Relaxed structures from a DFT study of P at the coincidence interface of Mo(110) with Ta-terminated WC-type TaN(0001)

They can include metastable forms and reference structures, such as a clean host or a free molecule. Learned potentials proposed many of the starting structures, and made any amorphous part.

A periodic cell (Mo89N42PTa56), relaxed in r2SCAN with the first 43 atoms held:
188
Lattice="0 7.7175 0 -13.6428 0 0 -0.8689 -1.413 24.5561" pbc="T T T"
Mo -1.758 2.197 0.004
N -2.921 0.584 20.647
N -0.978 2.755 20.648
N -3.889 3.339 20.65
N -1.952 5.534 20.647
N -7.773 -1.166 20.66
N -10.701 -0.664 20.681
N -13.643 -0.034 20.654
N -5.828 1.098 20.654
N -8.746 1.564 20.668
N -11.68 2.104 20.679
N -6.8 3.826 20.656
N -9.723 4.302 20.677
N -12.662 4.89 20.669
N -4.857 6.083 20.653
Ta -3.247 -0.994 22.13
Ta -6.16 -0.54 22.134
Ta -9.056 -0.163 22.14
Ta -11.999 0.39 22.127
Ta -1.297 1.133 22.113
Ta -4.219 1.757 22.135
Ta -7.124 2.152 22.134
Ta -10.029 2.562 22.143
Ta -12.984 3.204 22.12
Ta -2.275 3.939 22.121
Ta -5.192 4.478 22.135
Ta -8.088 4.849 22.136
Ta -11.01 5.319 22.138
Ta -13.963 6.031 22.116
Mo -5.319 0.777 24.472
Mo -13.533 0.854 24.507
Mo -8.064 0.914 24.455
Mo -10.793 0.975 24.521
Mo -3.522 3.332 24.538
Mo -14.448 3.413 24.513
Mo -6.231 3.389 24.458
Mo -11.696 3.512 24.545
Mo -8.98 3.528 24.464
Mo -4.416 5.9 24.501
Mo -12.614 6.034 24.532
Mo -7.147 6.01 24.453
Mo -1.721 5.962 24.546
Mo -9.89 6.125 24.488
Mo -5.384 0.975 2.142
Mo -6.287 3.56 2.14
Mo -7.193 6.143 2.14
Mo -13.558 0.98 2.218
Mo -10.832 1.008 2.189
Mo -8.096 1.005 2.152
Mo -2.656 0.959 2.184
Mo -3.569 3.533 2.168
Mo -0.826 3.541 2.207
Mo -11.743 3.575 2.203
Mo -9.005 3.581 2.163
Mo -12.654 6.136 2.221
Mo -4.478 6.113 2.157
Mo -1.741 6.107 2.19
Mo -9.915 6.155 2.174
Mo -12.647 2.273 4.418
Mo -9.91 2.277 4.409
Mo -7.195 2.271 4.395
Mo -4.476 2.259 4.395
Mo -1.746 2.264 4.41
Mo -13.559 4.845 4.413
Mo -10.819 4.847 4.414
Mo -8.097 4.847 4.399
Mo -5.386 4.834 4.389
Mo -2.657 4.832 4.412
Mo -11.729 7.418 4.414
Mo -9.004 7.422 4.404
Mo -6.287 7.411 4.398
Mo -3.569 7.401 4.398
Mo -0.835 7.413 4.415
Mo -13.552 0.98 6.63
Mo -10.82 0.989 6.648
Mo -5.38 0.965 6.647
Mo -2.654 0.972 6.632
Mo -3.564 3.546 6.63
Mo -0.833 3.547 6.638
Mo -11.728 3.557 6.644
Mo -12.653 6.132 6.646
Mo -4.469 6.116 6.645
Mo -1.748 6.122 6.629
Mo -8.097 0.978 6.655
Mo -6.271 3.539 6.667
Mo -9.003 3.556 6.656
Mo -9.911 6.133 6.653
Mo -7.186 6.116 6.657
Mo -0.842 -0.292 8.832
Mo -1.729 2.242 8.834
Mo -12.648 2.294 8.849
Mo -13.56 4.853 8.82
Mo -11.729 -0.283 8.864
Mo -9.001 -0.291 8.902
Mo -6.276 -0.341 8.895
Mo -3.554 -0.349 8.878
Mo -4.446 2.219 8.867
Mo -9.902 2.279 8.895
Mo -7.185 2.254 8.903
Mo -8.09 4.837 8.908
Mo -5.365 4.8 8.891
Mo -2.633 4.796 8.857
Mo -10.812 4.864 8.879
Mo -13.587 0.98 11.05
Mo -12.651 6.173 11.037
Mo -5.347 0.843 11.098
P -2.754 0.767 11.123
Mo -8.08 0.99 11.135
Mo -10.848 1.102 11.087
Mo -3.514 3.361 11.062
Mo -6.234 3.464 11.121
Mo -9 3.61 11.133
Mo -0.814 3.56 11.085
Mo -11.731 3.654 11.052
Mo -4.425 5.962 11.098
Mo -7.169 6.084 11.132
Mo -1.747 6.067 11.068
Mo -9.922 6.23 11.119
Ta -12.005 0.381 13.449
Ta -1.345 1.132 13.41
Ta -4.223 1.752 13.44
Ta -10.034 2.587 13.447
Ta -11.009 5.329 13.443
Ta -6.172 -0.515 13.459
Ta -9.057 -0.128 13.451
Ta -7.13 2.183 13.456
Ta -12.992 3.172 13.464
Ta -2.292 3.964 13.472
Ta -5.201 4.499 13.457
Ta -8.092 4.883 13.456
Ta -13.962 6.019 13.464
Ta -3.281 6.715 13.476
N -10.706 -0.652 14.905
N -13.659 -0.031 14.905
N -2.936 0.589 14.94
N -5.829 1.115 14.933
N -8.749 1.583 14.925
N -11.683 2.105 14.905
N -0.987 2.747 14.917
N -3.899 3.343 14.929
N -6.804 3.84 14.936
N -9.726 4.318 14.916
N -12.666 4.884 14.905
N -1.962 5.54 14.942
N -4.867 6.091 14.942
N -7.776 6.569 14.935
Ta -9.089 -0.061 16.348
Ta -12.015 0.487 16.34
Ta -1.299 1.089 16.337
Ta -4.221 1.662 16.349
Ta -10.063 2.686 16.345
Ta -12.988 3.257 16.342
Ta -11.04 5.441 16.342
Ta -13.965 6.034 16.343
Ta -6.167 -0.563 16.354
Ta -7.14 2.176 16.352
Ta -2.273 3.856 16.35
Ta -5.195 4.409 16.353
Ta -8.115 4.915 16.351
Ta -3.247 6.623 16.356
N -10.712 -0.618 17.791
N -13.639 -0.033 17.785
N -2.917 0.554 17.79
N -5.837 1.088 17.795
N -8.762 1.596 17.795
N -11.687 2.143 17.789
N -0.969 2.735 17.786
N -3.892 3.309 17.792
N -6.812 3.828 17.796
N -9.737 4.344 17.794
N -12.662 4.912 17.788
N -1.942 5.507 17.79
N -4.865 6.06 17.796
N -7.787 6.57 17.796
Ta -3.243 -1.098 19.236
Ta -6.163 -0.571 19.239
Ta -9.087 -0.069 19.242
Ta -12.011 0.485 19.237
Ta -1.293 1.088 19.229
Ta -4.217 1.657 19.236
Ta -7.137 2.168 19.24
Ta -10.062 2.68 19.243
Ta -12.985 3.257 19.235
Ta -2.268 3.857 19.233
Ta -5.19 4.405 19.238
Ta -8.112 4.906 19.241
Ta -11.037 5.437 19.241
Ta -13.961 6.033 19.233

A periodic cell (Mo89N42PTa56), relaxed in r2SCAN with the first 43 atoms held:
188
Lattice="0 7.7175 0 -13.6428 0 0 -0.8689 -1.413 24.5561" pbc="T T T"
Mo -1.758 2.197 0.004
N -2.921 0.584 20.647
N -0.978 2.755 20.648
N -3.889 3.339 20.65
N -1.952 5.534 20.647
N -7.773 -1.166 20.66
N -10.701 -0.664 20.681
N -13.643 -0.034 20.654
N -5.828 1.098 20.654
N -8.746 1.564 20.668
N -11.68 2.104 20.679
N -6.8 3.826 20.656
N -9.723 4.302 20.677
N -12.662 4.89 20.669
N -4.857 6.083 20.653
Ta -3.247 -0.994 22.13
Ta -6.16 -0.54 22.134
Ta -9.056 -0.163 22.14
Ta -11.999 0.39 22.127
Ta -1.297 1.133 22.113
Ta -4.219 1.757 22.135
Ta -7.124 2.152 22.134
Ta -10.029 2.562 22.143
Ta -12.984 3.204 22.12
Ta -2.275 3.939 22.121
Ta -5.192 4.478 22.135
Ta -8.088 4.849 22.136
Ta -11.01 5.319 22.138
Ta -13.963 6.031 22.116
Mo -5.319 0.777 24.472
Mo -13.533 0.854 24.507
Mo -8.064 0.914 24.455
Mo -10.793 0.975 24.521
Mo -3.522 3.332 24.538
Mo -14.448 3.413 24.513
Mo -6.231 3.389 24.458
Mo -11.696 3.512 24.545
Mo -8.98 3.528 24.464
Mo -4.416 5.9 24.501
Mo -12.614 6.034 24.532
Mo -7.147 6.01 24.453
Mo -1.721 5.962 24.546
Mo -9.89 6.125 24.488
Mo -8.102 1.015 2.149
Mo -5.385 0.986 2.143
Mo -6.292 3.569 2.136
Mo -7.195 6.154 2.142
Mo -13.562 0.991 2.221
Mo -10.832 1.02 2.188
Mo -2.659 0.971 2.181
Mo -3.571 3.546 2.172
Mo -11.747 3.585 2.208
Mo -9.005 3.591 2.165
Mo -0.825 3.553 2.204
Mo -12.654 6.148 2.218
Mo -4.479 6.122 2.152
Mo -1.742 6.118 2.193
Mo -9.919 6.165 2.174
Mo -12.649 2.293 4.415
Mo -9.916 2.295 4.41
Mo -7.197 2.29 4.399
Mo -4.483 2.28 4.391
Mo -1.752 2.286 4.411
Mo -13.569 4.866 4.42
Mo -10.822 4.867 4.414
Mo -8.105 4.867 4.398
Mo -5.389 4.857 4.392
Mo -2.662 4.852 4.403
Mo -11.735 7.437 4.416
Mo -9.008 7.441 4.405
Mo -6.298 7.431 4.388
Mo -3.571 7.424 4.404
Mo -0.836 7.438 4.413
Mo -13.573 1.015 6.645
Mo -5.385 1.004 6.648
Mo -2.667 1.008 6.626
Mo -11.736 3.589 6.645
Mo -6.295 3.572 6.649
Mo -3.571 3.576 6.631
Mo -0.831 3.582 6.629
Mo -4.48 6.15 6.631
Mo -12.645 6.157 6.64
Mo -1.756 6.15 6.637
Mo -10.828 1.019 6.651
Mo -8.101 1.005 6.657
Mo -9.011 3.585 6.657
Mo -7.183 6.145 6.669
Mo -9.919 6.161 6.657
Mo -0.837 -0.258 8.812
Mo -1.761 2.312 8.836
Mo -13.571 4.897 8.838
Mo -2.647 4.855 8.838
Mo -9.006 -0.262 8.905
Mo -6.285 -0.297 8.895
Mo -3.555 -0.307 8.865
Mo -11.737 -0.243 8.873
Mo -12.656 2.327 8.857
Mo -9.918 2.323 8.895
Mo -7.193 2.281 8.901
Mo -4.476 2.267 8.877
Mo -5.365 4.839 8.875
Mo -10.821 4.892 8.888
Mo -8.102 4.875 8.905
Mo -12.652 6.242 11.042
Mo -5.338 0.889 11.114
Mo -13.583 1.04 11.056
Mo -8.095 1.019 11.133
Mo -2.675 0.971 11.052
Mo -10.842 1.14 11.1
P -3.685 3.4 11.124
Mo -6.27 3.489 11.113
Mo -9.008 3.641 11.132
Mo -0.877 3.583 11.071
Mo -11.761 3.706 11.064
Mo -4.435 5.993 11.077
Mo -7.158 6.117 11.127
Mo -1.74 6.179 11.072
Mo -9.926 6.253 11.123
Ta -11.979 0.361 13.447
Ta -10.019 2.587 13.448
Ta -2.304 3.886 13.413
Ta -5.186 4.475 13.445
Ta -11 5.315 13.446
Ta -6.161 -0.506 13.458
Ta -9.05 -0.127 13.453
Ta -1.283 1.073 13.472
Ta -4.239 1.741 13.47
Ta -7.13 2.192 13.459
Ta -12.981 3.152 13.455
Ta -8.088 4.888 13.456
Ta -13.962 5.955 13.468
Ta -3.256 6.714 13.461
N -10.694 -0.663 14.91
N -13.636 -0.07 14.915
N -2.928 0.57 14.94
N -5.83 1.105 14.94
N -8.742 1.578 14.93
N -11.676 2.092 14.902
N -0.985 2.73 14.915
N -3.9 3.334 14.94
N -6.795 3.842 14.934
N -9.716 4.313 14.92
N -12.653 4.86 14.908
N -1.956 5.5 14.917
N -4.863 6.079 14.929
N -7.769 6.566 14.935
Ta -12.008 0.473 16.342
Ta -1.292 1.072 16.346
Ta -10.058 2.678 16.347
Ta -12.983 3.242 16.341
Ta -2.268 3.843 16.339
Ta -11.032 5.43 16.344
Ta -13.958 6.013 16.343
Ta -3.242 6.605 16.349
Ta -6.162 -0.572 16.353
Ta -9.083 -0.067 16.35
Ta -4.215 1.65 16.355
Ta -7.135 2.171 16.354
Ta -5.189 4.402 16.351
Ta -8.108 4.91 16.352
N -10.708 -0.626 17.793
N -13.632 -0.046 17.787
N -2.914 0.543 17.79
N -5.834 1.082 17.796
N -8.758 1.591 17.797
N -11.683 2.135 17.79
N -0.966 2.728 17.785
N -3.887 3.303 17.791
N -6.807 3.825 17.796
N -9.733 4.338 17.795
N -12.658 4.902 17.788
N -1.94 5.494 17.786
N -4.861 6.053 17.793
N -7.782 6.565 17.797
Ta -3.241 -1.103 19.234
Ta -6.161 -0.574 19.239
Ta -9.085 -0.072 19.243
Ta -12.009 0.481 19.238
Ta -1.291 1.083 19.231
Ta -4.215 1.653 19.237
Ta -7.135 2.166 19.24
Ta -10.06 2.677 19.244
Ta -12.983 3.253 19.235
Ta -2.267 3.852 19.231
Ta -5.188 4.402 19.238
Ta -8.11 4.904 19.241
Ta -11.034 5.433 19.242
Ta -13.959 6.027 19.233

A periodic cell (Mo89N42PTa56), relaxed in r2SCAN with the first 43 atoms held:
188
Lattice="0 7.7175 0 -13.6428 0 0 -0.8689 -1.413 24.5561" pbc="T T T"
Mo -1.758 2.197 0.004
N -2.921 0.584 20.647
N -0.978 2.755 20.648
N -3.889 3.339 20.65
N -1.952 5.534 20.647
N -7.773 -1.166 20.66
N -10.701 -0.664 20.681
N -13.643 -0.034 20.654
N -5.828 1.098 20.654
N -8.746 1.564 20.668
N -11.68 2.104 20.679
N -6.8 3.826 20.656
N -9.723 4.302 20.677
N -12.662 4.89 20.669
N -4.857 6.083 20.653
Ta -3.247 -0.994 22.13
Ta -6.16 -0.54 22.134
Ta -9.056 -0.163 22.14
Ta -11.999 0.39 22.127
Ta -1.297 1.133 22.113
Ta -4.219 1.757 22.135
Ta -7.124 2.152 22.134
Ta -10.029 2.562 22.143
Ta -12.984 3.204 22.12
Ta -2.275 3.939 22.121
Ta -5.192 4.478 22.135
Ta -8.088 4.849 22.136
Ta -11.01 5.319 22.138
Ta -13.963 6.031 22.116
Mo -5.319 0.777 24.472
Mo -13.533 0.854 24.507
Mo -8.064 0.914 24.455
Mo -10.793 0.975 24.521
Mo -3.522 3.332 24.538
Mo -14.448 3.413 24.513
Mo -6.231 3.389 24.458
Mo -11.696 3.512 24.545
Mo -8.98 3.528 24.464
Mo -4.416 5.9 24.501
Mo -12.614 6.034 24.532
Mo -7.147 6.01 24.453
Mo -1.721 5.962 24.546
Mo -9.89 6.125 24.488
Mo -5.393 1.007 2.14
Mo -6.298 3.59 2.137
Mo -7.205 6.173 2.139
Mo -13.567 1.013 2.219
Mo -10.842 1.042 2.192
Mo -8.109 1.036 2.151
Mo -2.662 0.99 2.183
Mo -11.753 3.608 2.207
Mo -9.017 3.613 2.167
Mo -3.577 3.564 2.169
Mo -0.831 3.573 2.208
Mo -4.485 6.144 2.156
Mo -1.744 6.137 2.19
Mo -12.661 6.17 2.224
Mo -9.927 6.187 2.175
Mo -11.746 -0.237 4.421
Mo -9.029 -0.234 4.407
Mo -6.311 -0.246 4.388
Mo -0.85 -0.243 4.422
Mo -12.663 2.331 4.421
Mo -9.933 2.339 4.415
Mo -7.219 2.33 4.391
Mo -4.492 2.315 4.389
Mo -1.762 2.323 4.411
Mo -13.578 4.905 4.419
Mo -10.842 4.91 4.426
Mo -8.124 4.908 4.398
Mo -5.405 4.894 4.385
Mo -2.672 4.891 4.404
Mo -3.584 7.458 4.393
Mo -13.582 1.07 6.642
Mo -5.409 1.055 6.634
Mo -2.674 1.066 6.631
Mo -6.317 3.629 6.639
Mo -3.593 3.634 6.622
Mo -0.846 3.643 6.637
Mo -7.225 6.207 6.649
Mo -4.49 6.201 6.636
Mo -1.756 6.21 6.635
Mo -10.865 1.086 6.676
Mo -8.132 1.068 6.655
Mo -9.037 3.647 6.661
Mo -11.761 3.659 6.656
Mo -12.67 6.222 6.651
Mo -9.948 6.225 6.668
Mo -3.582 -0.225 8.83
Mo -0.863 -0.169 8.847
Mo -4.5 2.331 8.846
Mo -1.77 2.392 8.84
Mo -2.665 4.918 8.83
Mo -11.772 -0.162 8.898
Mo -9.041 -0.186 8.915
Mo -6.325 -0.229 8.873
Mo -12.686 2.425 8.876
Mo -9.946 2.393 8.907
Mo -7.229 2.36 8.894
Mo -8.13 4.934 8.908
Mo -5.415 4.918 8.855
Mo -13.598 4.982 8.893
Mo -10.86 4.992 8.904
Mo -3.595 3.602 11.005
Mo -4.497 6.145 11.027
Mo -5.399 0.973 11.068
Mo -8.122 1.076 11.137
Mo -2.701 1.059 11.074
Mo -10.894 1.228 11.123
Mo -13.643 1.27 11.058
Mo -6.281 3.556 11.105
Mo -9.048 3.699 11.138
Mo -11.795 3.832 11.09
P -0.824 3.813 11.056
Mo -7.206 6.164 11.125
Mo -1.778 6.248 11.085
Mo -9.954 6.323 11.144
Mo -12.702 6.431 11.095
Ta -12.967 3.053 13.413
Ta -2.221 3.795 13.406
Ta -5.166 4.488 13.449
Ta -6.145 -0.496 13.455
Ta -9.046 -0.112 13.458
Ta -11.95 0.308 13.45
Ta -1.276 0.916 13.483
Ta -4.2 1.713 13.457
Ta -7.115 2.215 13.455
Ta -10.016 2.58 13.452
Ta -8.084 4.908 13.458
Ta -10.982 5.296 13.451
Ta -13.912 5.867 13.48
Ta -3.223 6.614 13.471
N -10.675 -0.681 14.924
N -13.608 -0.144 14.91
N -2.914 0.527 14.94
N -5.815 1.098 14.938
N -8.731 1.576 14.936
N -11.666 2.068 14.899
N -0.952 2.649 14.91
N -3.861 3.308 14.921
N -6.783 3.835 14.933
N -9.702 4.302 14.93
N -12.625 4.812 14.908
N -1.93 5.452 14.918
N -4.849 6.063 14.939
N -7.756 6.565 14.938
Ta -11.993 0.447 16.343
Ta -1.277 1.035 16.346
Ta -4.201 1.629 16.349
Ta -10.045 2.665 16.349
Ta -12.97 3.207 16.334
Ta -2.249 3.808 16.334
Ta -5.172 4.385 16.347
Ta -11.017 5.409 16.348
Ta -13.943 5.972 16.348
Ta -6.148 -0.582 16.353
Ta -9.069 -0.076 16.353
Ta -7.121 2.162 16.352
Ta -8.094 4.901 16.353
Ta -3.228 6.579 16.351
N -10.697 -0.639 17.795
N -13.621 -0.068 17.787
N -2.905 0.524 17.79
N -5.825 1.072 17.795
N -8.748 1.583 17.798
N -11.674 2.119 17.789
N -0.955 2.705 17.783
N -3.876 3.287 17.788
N -6.797 3.816 17.796
N -9.722 4.327 17.798
N -12.646 4.879 17.788
N -1.93 5.471 17.786
N -4.852 6.04 17.793
N -7.773 6.558 17.798
Ta -6.156 -0.579 19.239
Ta -9.079 -0.077 19.244
Ta -12.003 0.472 19.239
Ta -1.286 1.072 19.23
Ta -4.209 1.645 19.235
Ta -7.13 2.161 19.24
Ta -10.054 2.67 19.244
Ta -12.978 3.242 19.234
Ta -2.261 3.841 19.229
Ta -5.182 4.395 19.236
Ta -8.104 4.899 19.241
Ta -11.029 5.425 19.243
Ta -13.954 6.016 19.233
Ta -3.236 6.605 19.234

A periodic cell (Mo89N42PTa56), relaxed in r2SCAN with the first 43 atoms held:
188
Lattice="0 7.7175 0 -13.6428 0 0 -0.8689 -1.413 24.5561" pbc="T T T"
Mo -1.758 2.197 0.004
N -2.921 0.584 20.647
N -0.978 2.755 20.648
N -3.889 3.339 20.65
N -1.952 5.534 20.647
N -7.773 -1.166 20.66
N -10.701 -0.664 20.681
N -13.643 -0.034 20.654
N -5.828 1.098 20.654
N -8.746 1.564 20.668
N -11.68 2.104 20.679
N -6.8 3.826 20.656
N -9.723 4.302 20.677
N -12.662 4.89 20.669
N -4.857 6.083 20.653
Ta -3.247 -0.994 22.13
Ta -6.16 -0.54 22.134
Ta -9.056 -0.163 22.14
Ta -11.999 0.39 22.127
Ta -1.297 1.133 22.113
Ta -4.219 1.757 22.135
Ta -7.124 2.152 22.134
Ta -10.029 2.562 22.143
Ta -12.984 3.204 22.12
Ta -2.275 3.939 22.121
Ta -5.192 4.478 22.135
Ta -8.088 4.849 22.136
Ta -11.01 5.319 22.138
Ta -13.963 6.031 22.116
Mo -5.319 0.777 24.472
Mo -13.533 0.854 24.507
Mo -8.064 0.914 24.455
Mo -10.793 0.975 24.521
Mo -3.522 3.332 24.538
Mo -14.448 3.413 24.513
Mo -6.231 3.389 24.458
Mo -11.696 3.512 24.545
Mo -8.98 3.528 24.464
Mo -4.416 5.9 24.501
Mo -12.614 6.034 24.532
Mo -7.147 6.01 24.453
Mo -1.721 5.962 24.546
Mo -9.89 6.125 24.488
Mo -8.101 1.004 2.148
Mo -5.386 0.976 2.141
Mo -6.293 3.56 2.139
Mo -7.193 6.144 2.137
Mo -13.558 0.975 2.22
Mo -10.834 1.006 2.187
Mo -2.658 0.958 2.181
Mo -3.571 3.534 2.17
Mo -0.827 3.537 2.205
Mo -11.747 3.573 2.203
Mo -9.008 3.58 2.162
Mo -12.657 6.131 2.216
Mo -4.481 6.113 2.154
Mo -1.739 6.103 2.192
Mo -9.918 6.153 2.178
Mo -12.647 2.264 4.411
Mo -9.915 2.272 4.404
Mo -7.201 2.27 4.388
Mo -4.483 2.256 4.388
Mo -1.748 2.259 4.408
Mo -13.552 4.835 4.424
Mo -10.82 4.842 4.41
Mo -8.109 4.84 4.402
Mo -5.392 4.833 4.389
Mo -2.662 4.827 4.4
Mo -11.73 7.414 4.419
Mo -9.011 7.417 4.399
Mo -6.309 7.413 4.397
Mo -3.572 7.398 4.393
Mo -0.836 7.408 4.413
Mo -13.548 0.966 6.629
Mo -10.82 0.979 6.644
Mo -5.389 0.956 6.637
Mo -2.663 0.972 6.626
Mo -11.724 3.543 6.641
Mo -6.302 3.542 6.644
Mo -3.572 3.531 6.63
Mo -0.833 3.547 6.625
Mo -12.642 6.119 6.629
Mo -9.915 6.125 6.644
Mo -7.202 6.109 6.646
Mo -4.481 6.108 6.632
Mo -1.749 6.111 6.627
Mo -8.114 0.977 6.651
Mo -9.012 3.539 6.651
Mo -3.561 -0.342 8.845
Mo -0.827 -0.326 8.816
Mo -1.721 2.237 8.824
Mo -12.642 2.276 8.837
Mo -13.553 4.841 8.824
Mo -2.649 4.798 8.836
Mo -6.307 -0.35 8.889
Mo -11.728 -0.306 8.851
Mo -9.005 -0.297 8.886
Mo -7.199 2.244 8.893
Mo -4.491 2.223 8.856
P -9.893 2.276 8.931
Mo -8.12 4.819 8.896
Mo -5.388 4.804 8.867
Mo -10.82 4.853 8.862
Mo -2.663 0.902 11.022
Mo -10.815 1.062 11.047
Mo -3.566 3.436 11.028
Mo -11.706 3.591 11.02
Mo -13.544 0.948 11.068
Mo -5.356 0.86 11.102
Mo -8.104 0.995 11.128
Mo -6.271 3.471 11.115
Mo -0.826 3.516 11.081
Mo -9.022 3.611 11.121
Mo -4.459 5.999 11.066
Mo -12.639 6.137 11.055
Mo -7.182 6.079 11.13
Mo -1.747 6.07 11.054
Mo -9.927 6.209 11.103
Ta -6.178 -0.5 13.449
Ta -9.068 -0.137 13.448
Ta -11.988 0.394 13.45
Ta -10.027 2.582 13.438
Ta -11.018 5.322 13.444
Ta -1.3 1.125 13.471
Ta -4.226 1.778 13.453
Ta -7.134 2.19 13.456
Ta -12.982 3.203 13.452
Ta -2.281 3.933 13.468
Ta -5.201 4.508 13.452
Ta -8.096 4.876 13.451
Ta -13.976 6.031 13.472
Ta -3.259 6.73 13.46
N -10.701 -0.654 14.905
N -13.644 -0.033 14.927
N -2.927 0.592 14.94
N -5.834 1.116 14.935
N -8.75 1.581 14.923
N -11.681 2.109 14.902
N -0.978 2.758 14.935
N -3.895 3.35 14.94
N -6.804 3.843 14.935
N -9.725 4.317 14.911
N -12.664 4.894 14.913
N -1.958 5.538 14.94
N -4.865 6.098 14.936
N -7.779 6.572 14.931
Ta -6.166 -0.562 16.35
Ta -9.087 -0.061 16.346
Ta -12.011 0.488 16.343
Ta -10.062 2.687 16.343
Ta -12.985 3.26 16.345
Ta -8.113 4.916 16.348
Ta -11.036 5.442 16.343
Ta -13.961 6.034 16.35
Ta -1.294 1.091 16.351
Ta -4.219 1.663 16.351
Ta -7.139 2.178 16.35
Ta -2.269 3.861 16.352
Ta -5.193 4.413 16.351
Ta -3.245 6.625 16.352
N -10.71 -0.618 17.793
N -13.634 -0.033 17.792
N -2.917 0.554 17.793
N -5.837 1.088 17.795
N -8.761 1.596 17.794
N -11.684 2.145 17.791
N -0.965 2.739 17.792
N -3.891 3.311 17.794
N -6.811 3.83 17.795
N -9.735 4.345 17.793
N -12.659 4.912 17.791
N -1.942 5.508 17.793
N -4.864 6.062 17.794
N -7.785 6.571 17.795
Ta -3.242 -1.098 19.235
Ta -6.163 -0.57 19.238
Ta -9.085 -0.068 19.241
Ta -12.009 0.486 19.238
Ta -1.293 1.089 19.233
Ta -4.216 1.657 19.237
Ta -7.136 2.169 19.239
Ta -10.06 2.68 19.242
Ta -12.984 3.258 19.236
Ta -2.268 3.858 19.234
Ta -5.19 4.405 19.237
Ta -8.111 4.907 19.24
Ta -11.035 5.437 19.241
Ta -13.96 6.033 19.235
